Relaxed structures from a DFT study of these cases:
- a 2-atom Cu cluster on Rh(111)
- a single Cu adatom on Rh(111)
- a 3-atom Cu cluster on Rh(111)
- a 4-atom Cu cluster on Rh(111)
- a 5-atom Cu cluster on Rh(111)
- a 6-atom Cu cluster on Rh(111)

They can include metastable forms and reference structures, such as a clean host or a free molecule. Learned potentials proposed many of the starting structures, and made any amorphous part.

A slab (Cu3Rh64), relaxed in PBEsol with the first 32 atoms held:
67
Lattice="10.692 0 0 5.346 9.2596 0 0 0 25.047" pbc="T T F"
Rh 1.336 0.772 1.996
Rh 4.01 0.772 1.996
Rh 6.682 0.772 1.996
Rh 9.356 0.772 1.996
Rh 2.673 3.087 1.996
Rh 5.346 3.087 1.996
Rh 8.019 3.087 1.996
Rh 10.692 3.087 1.996
Rh 4.01 5.401 1.996
Rh 6.682 5.401 1.996
Rh 9.356 5.401 1.996
Rh 12.028 5.401 1.996
Rh 5.346 7.716 1.996
Rh 8.019 7.716 1.996
Rh 10.692 7.716 1.996
Rh 13.365 7.716 1.996
Rh 2.673 1.543 4.178
Rh 5.346 1.543 4.178
Rh 8.019 1.543 4.178
Rh 10.692 1.543 4.178
Rh 4.01 3.858 4.178
Rh 6.682 3.858 4.178
Rh 9.356 3.858 4.178
Rh 12.028 3.858 4.178
Rh 5.346 6.173 4.178
Rh 8.019 6.173 4.178
Rh 10.692 6.173 4.178
Rh 13.365 6.173 4.178
Rh 6.682 8.488 4.178
Rh 9.356 8.488 4.178
Rh 12.028 8.488 4.178
Rh 14.702 8.488 4.178
Rh 0 0 6.324
Rh 4.005 2.312 6.326
Rh 6.686 2.312 6.326
Rh 9.358 2.316 6.328
Rh 12.026 2.316 6.328
Rh 5.346 4.634 6.326
Rh 8.024 4.633 6.326
Rh 10.692 4.63 6.334
Rh 13.36 4.633 6.326
Rh 6.685 6.946 6.328
Rh 9.356 6.944 6.334
Rh 12.028 6.945 6.334
Rh 14.699 6.946 6.328
Rh 8.019 9.257 6.328
Rh 10.692 9.254 6.326
Rh 13.365 9.257 6.328
Rh 1.335 0.771 8.476
Rh 4.006 0.783 8.476
Rh 6.686 0.783 8.476
Rh 9.356 0.771 8.476
Rh 2.682 3.078 8.476
Rh 5.346 3.086 8.471
Rh 8.01 3.078 8.476
Rh 10.692 3.053 8.504
Rh 4.021 5.398 8.475
Rh 6.671 5.398 8.476
Rh 9.313 5.376 8.469
Rh 12.071 5.376 8.469
Rh 5.346 7.717 8.477
Rh 7.99 7.733 8.505
Rh 13.394 7.733 8.505
Rh 10.692 7.765 8.469
Cu 10.692 4.744 10.442
Cu 9.453 6.888 10.442
Cu 11.93 6.888 10.442

A slab (Cu3Rh64, net moment 1.1 μB), relaxed in r2SCAN+rVV10 with the first 32 atoms held:
67
Lattice="10.7147 0 0 5.3573 9.2792 0 0 0 25.1" pbc="T T F"
Rh 1.339 0.774 2
Rh 4.019 0.774 2
Rh 6.696 0.774 2
Rh 9.376 0.774 2
Rh 2.679 3.093 2
Rh 5.357 3.093 2
Rh 8.036 3.093 2
Rh 10.715 3.093 2
Rh 4.019 5.412 2
Rh 6.696 5.412 2
Rh 9.376 5.412 2
Rh 12.054 5.412 2
Rh 5.357 7.732 2
Rh 8.036 7.732 2
Rh 10.715 7.732 2
Rh 13.393 7.732 2
Rh 2.679 1.546 4.187
Rh 5.357 1.546 4.187
Rh 8.036 1.546 4.187
Rh 10.715 1.546 4.187
Rh 4.019 3.866 4.187
Rh 6.696 3.866 4.187
Rh 9.376 3.866 4.187
Rh 12.054 3.866 4.187
Rh 5.357 6.186 4.187
Rh 8.036 6.186 4.187
Rh 10.715 6.186 4.187
Rh 13.393 6.186 4.187
Rh 6.696 8.506 4.187
Rh 9.376 8.506 4.187
Rh 12.054 8.506 4.187
Rh 14.733 8.506 4.187
Rh 0.001 0 6.345
Rh 2.682 0 6.345
Rh 1.341 2.322 6.345
Rh 4.017 2.319 6.343
Rh 6.698 2.321 6.339
Rh 9.38 2.319 6.343
Rh 5.359 4.64 6.339
Rh 8.037 4.64 6.339
Rh 6.698 6.964 6.343
Rh 12.055 6.96 6.339
Rh 10.719 4.646 6.352
Rh 13.392 4.646 6.352
Rh 9.383 6.96 6.352
Rh 14.728 6.96 6.352
Rh 10.719 9.274 6.352
Rh 13.392 9.274 6.352
Rh 1.341 0.774 8.501
Rh 4.014 0.785 8.508
Rh 6.699 0.798 8.526
Rh 9.383 0.786 8.508
Rh 2.687 3.083 8.508
Rh 5.36 3.094 8.497
Rh 8.037 3.094 8.496
Rh 10.71 3.083 8.508
Rh 4.041 5.402 8.526
Rh 6.699 5.413 8.496
Rh 9.356 5.402 8.527
Rh 12.056 5.363 8.504
Rh 5.372 7.733 8.508
Rh 8.025 7.733 8.508
Rh 10.673 7.759 8.504
Rh 13.439 7.759 8.504
Cu 10.811 6.242 10.478
Cu 13.3 6.242 10.477
Cu 12.056 8.397 10.477

A slab (Cu3Rh64), relaxed in RPBE with the first 32 atoms held:
67
Lattice="10.9002 0 0 5.4501 9.4399 0 0 0 25.5347" pbc="T T F"
Rh 1.362 0.787 2.035
Rh 4.088 0.787 2.035
Rh 6.812 0.787 2.035
Rh 9.538 0.787 2.035
Rh 2.725 3.147 2.035
Rh 5.45 3.147 2.035
Rh 8.175 3.147 2.035
Rh 10.9 3.147 2.035
Rh 4.088 5.506 2.035
Rh 6.812 5.506 2.035
Rh 9.538 5.506 2.035
Rh 12.262 5.506 2.035
Rh 5.45 7.866 2.035
Rh 8.175 7.866 2.035
Rh 10.9 7.866 2.035
Rh 13.625 7.866 2.035
Rh 2.725 1.573 4.259
Rh 5.45 1.573 4.259
Rh 8.175 1.573 4.259
Rh 10.9 1.573 4.259
Rh 4.088 3.933 4.259
Rh 6.812 3.933 4.259
Rh 9.538 3.933 4.259
Rh 12.262 3.933 4.259
Rh 5.45 6.293 4.259
Rh 8.175 6.293 4.259
Rh 10.9 6.293 4.259
Rh 13.625 6.293 4.259
Rh 6.812 8.653 4.259
Rh 9.538 8.653 4.259
Rh 12.262 8.653 4.259
Rh 14.988 8.653 4.259
Rh 4.084 2.358 6.441
Rh 6.812 2.359 6.438
Rh 9.54 2.358 6.441
Rh 12.262 2.361 6.444
Rh 5.449 4.72 6.439
Rh 8.175 4.72 6.438
Rh 6.812 7.083 6.441
Rh 12.262 7.08 6.438
Rh 8.176 9.438 6.444
Rh 16.348 9.439 6.444
Rh 10.905 4.727 6.454
Rh 13.619 4.727 6.453
Rh 9.546 7.08 6.453
Rh 14.978 7.08 6.454
Rh 10.903 9.431 6.454
Rh 13.621 9.431 6.453
Rh 1.362 0.786 8.633
Rh 4.081 0.798 8.639
Rh 9.543 0.798 8.639
Rh 2.731 3.135 8.639
Rh 5.45 3.147 8.628
Rh 8.174 3.147 8.628
Rh 10.893 3.135 8.639
Rh 6.812 5.506 8.628
Rh 12.262 5.457 8.646
Rh 5.463 7.866 8.639
Rh 8.162 7.866 8.639
Rh 10.857 7.891 8.646
Rh 13.668 7.891 8.646
Rh 6.812 0.811 8.66
Rh 4.108 5.494 8.66
Rh 9.516 5.494 8.66
Cu 10.986 6.342 10.678
Cu 13.538 6.343 10.678
Cu 12.262 8.553 10.678

A slab (Cu3Rh64, net moment 1.1 μB), relaxed in r2SCAN+rVV10 with the first 32 atoms held:
67
Lattice="10.7147 0 0 5.3573 9.2792 0 0 0 25.1" pbc="T T F"
Rh 1.339 0.774 2
Rh 4.019 0.774 2
Rh 6.696 0.774 2
Rh 9.376 0.774 2
Rh 2.679 3.093 2
Rh 5.357 3.093 2
Rh 8.036 3.093 2
Rh 10.715 3.093 2
Rh 4.019 5.412 2
Rh 6.696 5.412 2
Rh 9.376 5.412 2
Rh 12.054 5.412 2
Rh 5.357 7.732 2
Rh 8.036 7.732 2
Rh 10.715 7.732 2
Rh 13.393 7.732 2
Rh 2.679 1.546 4.187
Rh 5.357 1.546 4.187
Rh 8.036 1.546 4.187
Rh 10.715 1.546 4.187
Rh 4.019 3.866 4.187
Rh 6.696 3.866 4.187
Rh 9.376 3.866 4.187
Rh 12.054 3.866 4.187
Rh 5.357 6.186 4.187
Rh 8.036 6.186 4.187
Rh 10.715 6.186 4.187
Rh 13.393 6.186 4.187
Rh 6.696 8.506 4.187
Rh 9.376 8.506 4.187
Rh 12.054 8.506 4.187
Rh 14.733 8.506 4.187
Rh 2.682 0.005 6.35
Rh 1.346 2.32 6.35
Rh 4.018 2.32 6.331
Rh 6.69 2.32 6.35
Rh 9.375 2.323 6.344
Rh 2.681 4.634 6.349
Rh 5.355 4.634 6.349
Rh 8.036 4.639 6.346
Rh 10.715 4.639 6.346
Rh 4.018 6.961 6.335
Rh 6.7 6.957 6.344
Rh 9.375 6.96 6.346
Rh 12.05 6.957 6.345
Rh 5.357 9.278 6.337
Rh 13.394 9.278 6.337
Rh 5.354 0.005 6.35
Rh 4.018 0.727 8.501
Rh 1.319 0.761 8.526
Rh 6.717 0.761 8.526
Rh 9.375 0.771 8.497
Rh 2.638 3.117 8.498
Rh 5.398 3.117 8.498
Rh 8.046 3.091 8.51
Rh 10.704 3.091 8.51
Rh 4.018 5.437 8.523
Rh 6.7 5.422 8.51
Rh 9.375 5.413 8.503
Rh 12.05 5.422 8.51
Rh 5.356 7.731 8.498
Rh 8.03 7.725 8.509
Rh 10.721 7.725 8.51
Rh 13.395 7.731 8.498
Cu 2.776 1.609 10.474
Cu 5.259 1.609 10.473
Cu 4.017 3.77 10.469

A slab (Cu3Rh64), relaxed in RPBE with the first 32 atoms held:
67
Lattice="10.9002 0 0 5.4501 9.4399 0 0 0 25.5347" pbc="T T F"
Rh 1.362 0.787 2.035
Rh 4.088 0.787 2.035
Rh 6.812 0.787 2.035
Rh 9.538 0.787 2.035
Rh 2.725 3.147 2.035
Rh 5.45 3.147 2.035
Rh 8.175 3.147 2.035
Rh 10.9 3.147 2.035
Rh 4.088 5.506 2.035
Rh 6.812 5.506 2.035
Rh 9.538 5.506 2.035
Rh 12.262 5.506 2.035
Rh 5.45 7.866 2.035
Rh 8.175 7.866 2.035
Rh 10.9 7.866 2.035
Rh 13.625 7.866 2.035
Rh 2.725 1.573 4.259
Rh 5.45 1.573 4.259
Rh 8.175 1.573 4.259
Rh 10.9 1.573 4.259
Rh 4.088 3.933 4.259
Rh 6.812 3.933 4.259
Rh 9.538 3.933 4.259
Rh 12.262 3.933 4.259
Rh 5.45 6.293 4.259
Rh 8.175 6.293 4.259
Rh 10.9 6.293 4.259
Rh 13.625 6.293 4.259
Rh 6.812 8.653 4.259
Rh 9.538 8.653 4.259
Rh 12.262 8.653 4.259
Rh 14.988 8.653 4.259
Rh 2.724 0.005 6.446
Rh 5.45 0.005 6.447
Rh 8.178 0 6.438
Rh 10.896 0 6.439
Rh 1.365 2.358 6.45
Rh 4.087 2.363 6.435
Rh 6.809 2.358 6.45
Rh 9.537 2.362 6.445
Rh 2.725 4.714 6.444
Rh 5.449 4.715 6.445
Rh 8.175 4.717 6.443
Rh 10.899 4.717 6.443
Rh 6.813 7.079 6.441
Rh 9.537 7.082 6.446
Rh 12.261 7.079 6.441
Rh 14.987 7.081 6.44
Rh 4.087 0.746 8.618
Rh 9.537 0.789 8.633
Rh 8.177 3.147 8.643
Rh 10.897 3.147 8.643
Rh 4.087 5.512 8.627
Rh 6.813 5.509 8.63
Rh 9.537 5.504 8.633
Rh 12.261 5.509 8.629
Rh 5.45 7.871 8.629
Rh 8.167 7.857 8.64
Rh 10.907 7.857 8.64
Rh 13.623 7.871 8.629
Rh 1.354 0.785 8.665
Rh 6.819 0.785 8.665
Rh 2.717 3.167 8.651
Rh 5.457 3.167 8.65
Cu 2.804 1.55 10.694
Cu 5.369 1.55 10.694
Cu 4.087 2.008 12.651

A slab (Cu4Rh64), relaxed in PBEsol with the first 32 atoms held:
68
Lattice="10.692 0 0 5.346 9.2596 0 0 0 25.047" pbc="T T F"
Rh 1.336 0.772 1.996
Rh 4.01 0.772 1.996
Rh 6.682 0.772 1.996
Rh 9.356 0.772 1.996
Rh 2.673 3.087 1.996
Rh 5.346 3.087 1.996
Rh 8.019 3.087 1.996
Rh 10.692 3.087 1.996
Rh 4.01 5.401 1.996
Rh 6.682 5.401 1.996
Rh 9.356 5.401 1.996
Rh 12.028 5.401 1.996
Rh 5.346 7.716 1.996
Rh 8.019 7.716 1.996
Rh 10.692 7.716 1.996
Rh 13.365 7.716 1.996
Rh 2.673 1.543 4.178
Rh 5.346 1.543 4.178
Rh 8.019 1.543 4.178
Rh 10.692 1.543 4.178
Rh 4.01 3.858 4.178
Rh 6.682 3.858 4.178
Rh 9.356 3.858 4.178
Rh 12.028 3.858 4.178
Rh 5.346 6.173 4.178
Rh 8.019 6.173 4.178
Rh 10.692 6.173 4.178
Rh 13.365 6.173 4.178
Rh 6.682 8.488 4.178
Rh 9.356 8.488 4.178
Rh 12.028 8.488 4.178
Rh 14.702 8.488 4.178
Rh 2.673 0.001 6.329
Rh 8.019 0 6.33
Rh 1.338 2.314 6.329
Rh 4.008 2.314 6.325
Rh 6.684 2.316 6.321
Rh 9.359 2.312 6.325
Rh 5.348 4.63 6.321
Rh 8.022 4.631 6.326
Rh 10.693 4.632 6.329
Rh 13.365 4.637 6.339
Rh 4.01 6.944 6.33
Rh 6.682 6.949 6.325
Rh 9.358 6.945 6.329
Rh 12.03 6.946 6.327
Rh 10.698 9.256 6.339
Rh 16.035 9.258 6.337
Rh 13.368 7.718 8.433
Rh 1.339 0.773 8.485
Rh 4.003 0.785 8.482
Rh 6.676 0.801 8.504
Rh 9.368 0.799 8.503
Rh 2.681 3.074 8.482
Rh 5.348 3.088 8.468
Rh 8.02 3.088 8.469
Rh 10.688 3.08 8.478
Rh 12.036 5.346 8.487
Rh 4.031 5.381 8.504
Rh 6.685 5.401 8.469
Rh 9.343 5.394 8.501
Rh 5.376 7.714 8.503
Rh 8.011 7.716 8.478
Rh 10.648 7.75 8.487
Cu 10.807 6.239 10.449
Cu 13.309 6.265 10.475
Cu 12.08 8.393 10.475
Cu 14.576 8.415 10.455

A slab (Cu4Rh64), relaxed in PBEsol with the first 32 atoms held:
68
Lattice="10.692 0 0 5.346 9.2596 0 0 0 25.047" pbc="T T F"
Rh 1.336 0.772 1.996
Rh 4.01 0.772 1.996
Rh 6.682 0.772 1.996
Rh 9.356 0.772 1.996
Rh 2.673 3.087 1.996
Rh 5.346 3.087 1.996
Rh 8.019 3.087 1.996
Rh 10.692 3.087 1.996
Rh 4.01 5.401 1.996
Rh 6.682 5.401 1.996
Rh 9.356 5.401 1.996
Rh 12.028 5.401 1.996
Rh 5.346 7.716 1.996
Rh 8.019 7.716 1.996
Rh 10.692 7.716 1.996
Rh 13.365 7.716 1.996
Rh 2.673 1.543 4.178
Rh 5.346 1.543 4.178
Rh 8.019 1.543 4.178
Rh 10.692 1.543 4.178
Rh 4.01 3.858 4.178
Rh 6.682 3.858 4.178
Rh 9.356 3.858 4.178
Rh 12.028 3.858 4.178
Rh 5.346 6.173 4.178
Rh 8.019 6.173 4.178
Rh 10.692 6.173 4.178
Rh 13.365 6.173 4.178
Rh 6.682 8.488 4.178
Rh 9.356 8.488 4.178
Rh 12.028 8.488 4.178
Rh 14.702 8.488 4.178
Rh 0 0 6.328
Rh 2.676 0 6.328
Rh 5.351 0 6.33
Rh 8.017 0 6.33
Rh 1.338 2.317 6.328
Rh 4.009 2.315 6.326
Rh 6.684 2.319 6.325
Rh 9.359 2.314 6.326
Rh 2.676 4.634 6.33
Rh 5.35 4.629 6.325
Rh 8.018 4.629 6.325
Rh 10.692 4.634 6.33
Rh 4.009 6.943 6.33
Rh 6.684 6.948 6.326
Rh 9.359 6.942 6.33
Rh 12.03 6.945 6.317
Rh 1.338 0.773 8.473
Rh 4.007 0.781 8.481
Rh 6.684 0.781 8.506
Rh 9.361 0.781 8.481
Rh 2.68 3.08 8.481
Rh 5.348 3.087 8.473
Rh 8.021 3.087 8.473
Rh 10.689 3.08 8.481
Rh 4.019 5.398 8.506
Rh 6.684 5.402 8.473
Rh 9.35 5.398 8.506
Rh 12.03 5.358 8.464
Rh 5.357 7.716 8.481
Rh 8.011 7.716 8.481
Rh 10.655 7.739 8.464
Rh 13.406 7.74 8.464
Cu 10.771 6.218 10.47
Cu 13.289 6.219 10.47
Cu 12.03 8.399 10.47
Cu 12.03 6.945 12.326

A slab (Cu4Rh64), relaxed in PBEsol with the first 32 atoms held:
68
Lattice="10.692 0 0 5.346 9.2596 0 0 0 25.047" pbc="T T F"
Rh 1.336 0.772 1.996
Rh 4.01 0.772 1.996
Rh 6.682 0.772 1.996
Rh 9.356 0.772 1.996
Rh 2.673 3.087 1.996
Rh 5.346 3.087 1.996
Rh 8.019 3.087 1.996
Rh 10.692 3.087 1.996
Rh 4.01 5.401 1.996
Rh 6.682 5.401 1.996
Rh 9.356 5.401 1.996
Rh 12.028 5.401 1.996
Rh 5.346 7.716 1.996
Rh 8.019 7.716 1.996
Rh 10.692 7.716 1.996
Rh 13.365 7.716 1.996
Rh 2.673 1.543 4.178
Rh 5.346 1.543 4.178
Rh 8.019 1.543 4.178
Rh 10.692 1.543 4.178
Rh 4.01 3.858 4.178
Rh 6.682 3.858 4.178
Rh 9.356 3.858 4.178
Rh 12.028 3.858 4.178
Rh 5.346 6.173 4.178
Rh 8.019 6.173 4.178
Rh 10.692 6.173 4.178
Rh 13.365 6.173 4.178
Rh 6.682 8.488 4.178
Rh 9.356 8.488 4.178
Rh 12.028 8.488 4.178
Rh 14.702 8.488 4.178
Rh 8.021 0.002 6.322
Rh 10.692 0.002 6.322
Rh 1.341 2.313 6.338
Rh 4.01 2.318 6.324
Rh 6.68 2.313 6.338
Rh 9.356 2.319 6.328
Rh 5.348 4.63 6.322
Rh 8.023 4.628 6.328
Rh 10.69 4.629 6.329
Rh 13.364 4.631 6.322
Rh 4.01 6.945 6.326
Rh 6.684 6.943 6.322
Rh 9.356 6.95 6.338
Rh 12.029 6.943 6.322
Rh 8.017 9.258 6.324
Rh 10.696 9.258 6.324
Rh 4.011 0.772 8.413
Rh 1.314 0.77 8.502
Rh 6.708 0.77 8.502
Rh 9.357 0.772 8.469
Rh 2.664 3.109 8.502
Rh 5.357 3.109 8.502
Rh 8.023 3.089 8.487
Rh 10.69 3.089 8.486
Rh 4.01 5.401 8.47
Rh 6.683 5.402 8.469
Rh 9.357 5.399 8.486
Rh 12.03 5.402 8.471
Rh 5.348 7.717 8.47
Rh 8.006 7.697 8.502
Rh 10.707 7.698 8.502
Rh 13.365 7.717 8.47
Cu 2.761 1.495 10.472
Cu 5.262 1.492 10.472
Cu 9.354 8.588 10.471
Cu 4.01 0.772 12.34

A slab (Cu4Rh64, net moment 1.3 μB), relaxed in r2SCAN+rVV10 with the first 32 atoms held:
68
Lattice="10.7147 0 0 5.3573 9.2792 0 0 0 25.1" pbc="T T F"
Rh 1.339 0.774 2
Rh 4.019 0.774 2
Rh 6.696 0.774 2
Rh 9.376 0.774 2
Rh 2.679 3.093 2
Rh 5.357 3.093 2
Rh 8.036 3.093 2
Rh 10.715 3.093 2
Rh 4.019 5.412 2
Rh 6.696 5.412 2
Rh 9.376 5.412 2
Rh 12.054 5.412 2
Rh 5.357 7.732 2
Rh 8.036 7.732 2
Rh 10.715 7.732 2
Rh 13.393 7.732 2
Rh 2.679 1.546 4.187
Rh 5.357 1.546 4.187
Rh 8.036 1.546 4.187
Rh 10.715 1.546 4.187
Rh 4.019 3.866 4.187
Rh 6.696 3.866 4.187
Rh 9.376 3.866 4.187
Rh 12.054 3.866 4.187
Rh 5.357 6.186 4.187
Rh 8.036 6.186 4.187
Rh 10.715 6.186 4.187
Rh 13.393 6.186 4.187
Rh 6.696 8.506 4.187
Rh 9.376 8.506 4.187
Rh 12.054 8.506 4.187
Rh 14.733 8.506 4.187
Rh 2.679 0.001 6.347
Rh 8.036 0 6.348
Rh 1.341 2.319 6.347
Rh 4.016 2.319 6.343
Rh 6.698 2.321 6.339
Rh 9.379 2.317 6.343
Rh 5.359 4.64 6.339
Rh 8.039 4.641 6.344
Rh 10.716 4.641 6.347
Rh 4.018 6.959 6.348
Rh 6.696 6.964 6.343
Rh 9.378 6.959 6.347
Rh 12.056 6.96 6.345
Rh 13.394 4.647 6.357
Rh 10.721 9.276 6.357
Rh 16.069 9.278 6.355
Rh 1.342 0.775 8.513
Rh 4.012 0.786 8.51
Rh 6.69 0.802 8.532
Rh 9.388 0.8 8.531
Rh 2.687 3.081 8.51
Rh 5.359 3.094 8.496
Rh 8.037 3.095 8.497
Rh 10.711 3.086 8.506
Rh 4.04 5.393 8.532
Rh 6.699 5.413 8.497
Rh 9.363 5.405 8.529
Rh 12.061 5.357 8.515
Rh 5.387 7.73 8.531
Rh 8.028 7.732 8.506
Rh 13.397 7.734 8.461
Rh 10.67 7.766 8.515
Cu 10.83 6.253 10.482
Cu 13.337 6.279 10.507
Cu 12.106 8.411 10.507
Cu 14.606 8.432 10.487

A slab (Cu4Rh64), relaxed in RPBE with the first 32 atoms held:
68
Lattice="10.9002 0 0 5.4501 9.4399 0 0 0 25.5347" pbc="T T F"
Rh 1.362 0.787 2.035
Rh 4.088 0.787 2.035
Rh 6.812 0.787 2.035
Rh 9.538 0.787 2.035
Rh 2.725 3.147 2.035
Rh 5.45 3.147 2.035
Rh 8.175 3.147 2.035
Rh 10.9 3.147 2.035
Rh 4.088 5.506 2.035
Rh 6.812 5.506 2.035
Rh 9.538 5.506 2.035
Rh 12.262 5.506 2.035
Rh 5.45 7.866 2.035
Rh 8.175 7.866 2.035
Rh 10.9 7.866 2.035
Rh 13.625 7.866 2.035
Rh 2.725 1.573 4.259
Rh 5.45 1.573 4.259
Rh 8.175 1.573 4.259
Rh 10.9 1.573 4.259
Rh 4.088 3.933 4.259
Rh 6.812 3.933 4.259
Rh 9.538 3.933 4.259
Rh 12.262 3.933 4.259
Rh 5.45 6.293 4.259
Rh 8.175 6.293 4.259
Rh 10.9 6.293 4.259
Rh 13.625 6.293 4.259
Rh 6.812 8.653 4.259
Rh 9.538 8.653 4.259
Rh 12.262 8.653 4.259
Rh 14.988 8.653 4.259
Rh 2.724 0 6.446
Rh 1.363 2.359 6.446
Rh 4.084 2.358 6.441
Rh 6.812 2.36 6.437
Rh 9.54 2.356 6.442
Rh 5.45 4.72 6.437
Rh 8.177 4.721 6.443
Rh 10.902 4.722 6.448
Rh 6.811 7.084 6.442
Rh 9.541 7.08 6.447
Rh 12.266 7.082 6.449
Rh 13.622 4.728 6.459
Rh 14.985 7.08 6.451
Rh 10.906 9.433 6.459
Rh 13.624 9.437 6.451
Rh 16.346 9.437 6.454
Rh 1.364 0.787 8.645
Rh 4.079 0.799 8.641
Rh 2.732 3.133 8.641
Rh 5.45 3.147 8.625
Rh 8.174 3.146 8.627
Rh 10.895 3.139 8.637
Rh 6.812 5.506 8.627
Rh 8.166 7.866 8.637
Rh 13.63 7.869 8.609
Rh 6.804 0.816 8.665
Rh 9.55 0.814 8.664
Rh 4.108 5.484 8.665
Rh 9.521 5.497 8.659
Rh 12.267 5.451 8.657
Rh 5.48 7.864 8.664
Rh 10.854 7.898 8.657
Cu 10.996 6.349 10.681
Cu 13.569 6.378 10.708
Cu 12.308 8.563 10.708
Cu 14.874 8.588 10.689

A slab (Cu4Rh64, net moment 1 μB), relaxed in r2SCAN+rVV10 with the first 32 atoms held:
68
Lattice="10.7147 0 0 5.3573 9.2792 0 0 0 25.1" pbc="T T F"
Rh 1.339 0.774 2
Rh 4.019 0.774 2
Rh 6.696 0.774 2
Rh 9.376 0.774 2
Rh 2.679 3.093 2
Rh 5.357 3.093 2
Rh 8.036 3.093 2
Rh 10.715 3.093 2
Rh 4.019 5.412 2
Rh 6.696 5.412 2
Rh 9.376 5.412 2
Rh 12.054 5.412 2
Rh 5.357 7.732 2
Rh 8.036 7.732 2
Rh 10.715 7.732 2
Rh 13.393 7.732 2
Rh 2.679 1.546 4.187
Rh 5.357 1.546 4.187
Rh 8.036 1.546 4.187
Rh 10.715 1.546 4.187
Rh 4.019 3.866 4.187
Rh 6.696 3.866 4.187
Rh 9.376 3.866 4.187
Rh 12.054 3.866 4.187
Rh 5.357 6.186 4.187
Rh 8.036 6.186 4.187
Rh 10.715 6.186 4.187
Rh 13.393 6.186 4.187
Rh 6.696 8.506 4.187
Rh 9.376 8.506 4.187
Rh 12.054 8.506 4.187
Rh 14.733 8.506 4.187
Rh 0 0 6.346
Rh 2.682 0 6.346
Rh 5.362 0 6.348
Rh 8.034 0 6.348
Rh 1.341 2.322 6.346
Rh 4.018 2.32 6.344
Rh 6.698 2.323 6.343
Rh 9.379 2.319 6.344
Rh 2.682 4.644 6.348
Rh 5.361 4.639 6.343
Rh 8.035 4.639 6.343
Rh 10.714 4.644 6.348
Rh 4.018 6.957 6.348
Rh 6.698 6.962 6.344
Rh 9.379 6.957 6.348
Rh 12.055 6.96 6.335
Rh 1.341 0.774 8.501
Rh 4.016 0.782 8.509
Rh 6.699 0.783 8.534
Rh 9.381 0.783 8.509
Rh 2.686 3.086 8.509
Rh 5.359 3.094 8.501
Rh 8.038 3.094 8.501
Rh 10.711 3.086 8.509
Rh 4.027 5.409 8.534
Rh 6.699 5.413 8.501
Rh 9.37 5.409 8.534
Rh 12.056 5.369 8.492
Rh 5.369 7.732 8.509
Rh 8.028 7.733 8.509
Rh 10.678 7.756 8.492
Rh 13.434 7.756 8.492
Cu 10.794 6.231 10.502
Cu 13.317 6.232 10.502
Cu 12.056 8.416 10.502
Cu 12.055 6.959 12.363

A slab (Cu4Rh64), relaxed in RPBE with the first 32 atoms held:
68
Lattice="10.9002 0 0 5.4501 9.4399 0 0 0 25.5347" pbc="T T F"
Rh 1.362 0.787 2.035
Rh 4.088 0.787 2.035
Rh 6.812 0.787 2.035
Rh 9.538 0.787 2.035
Rh 2.725 3.147 2.035
Rh 5.45 3.147 2.035
Rh 8.175 3.147 2.035
Rh 10.9 3.147 2.035
Rh 4.088 5.506 2.035
Rh 6.812 5.506 2.035
Rh 9.538 5.506 2.035
Rh 12.262 5.506 2.035
Rh 5.45 7.866 2.035
Rh 8.175 7.866 2.035
Rh 10.9 7.866 2.035
Rh 13.625 7.866 2.035
Rh 2.725 1.573 4.259
Rh 5.45 1.573 4.259
Rh 8.175 1.573 4.259
Rh 10.9 1.573 4.259
Rh 4.088 3.933 4.259
Rh 6.812 3.933 4.259
Rh 9.538 3.933 4.259
Rh 12.262 3.933 4.259
Rh 5.45 6.293 4.259
Rh 8.175 6.293 4.259
Rh 10.9 6.293 4.259
Rh 13.625 6.293 4.259
Rh 6.812 8.653 4.259
Rh 9.538 8.653 4.259
Rh 12.262 8.653 4.259
Rh 14.988 8.653 4.259
Rh 4.085 2.358 6.443
Rh 6.812 2.362 6.443
Rh 9.539 2.359 6.443
Rh 12.262 2.362 6.445
Rh 5.452 4.718 6.443
Rh 8.172 4.718 6.443
Rh 10.899 4.724 6.449
Rh 13.625 4.724 6.449
Rh 6.812 7.081 6.443
Rh 9.541 7.077 6.449
Rh 12.262 7.08 6.435
Rh 14.984 7.077 6.449
Rh 8.176 9.438 6.445
Rh 10.904 9.438 6.449
Rh 13.62 9.438 6.449
Rh 16.348 9.438 6.445
Rh 1.362 0.786 8.633
Rh 4.083 0.795 8.641
Rh 9.541 0.795 8.641
Rh 2.73 3.139 8.641
Rh 5.45 3.146 8.633
Rh 8.175 3.146 8.633
Rh 10.895 3.139 8.641
Rh 6.812 5.506 8.633
Rh 12.262 5.462 8.63
Rh 5.459 7.865 8.641
Rh 8.165 7.865 8.641
Rh 10.862 7.888 8.63
Rh 13.663 7.888 8.631
Rh 6.812 0.793 8.67
Rh 4.093 5.503 8.669
Rh 9.531 5.503 8.669
Cu 10.972 6.334 10.704
Cu 13.553 6.335 10.704
Cu 12.262 8.569 10.704
Cu 12.262 7.079 12.636
